Relaxed surfaces of Li4IrGa2 (R-3m)

Miller indices refer to the conventional cell with roughly a = 4.2 Å, c = 19.4 Å. A slab's termination, or an adsorbate's site, needn't be the most stable one. Unless it was free, the lattice is the bulk crystal's, which may come from another functional.

A (0001) slab (4 Ga, 2 Ir and 8 Li atoms), relaxed in r2SCAN:
14
Lattice="4.2247 0 0 -2.1124 3.6587 0 0 0 26.1798" pbc="T T F"
Li 0 0 7.139
Li 0 2.439 8.367
Ga 2.112 1.22 8.968
Ir 0 0 9.687
Ga 0 2.439 10.855
Li 2.112 1.22 11.487
Li 0 0 12.387
Li 0 2.439 13.793
Li 2.112 1.22 14.693
Ga 0 0 15.325
Ir 0 2.439 16.493
Ga 2.112 1.22 17.212
Li 0 0 17.813
Li 0 2.439 19.041
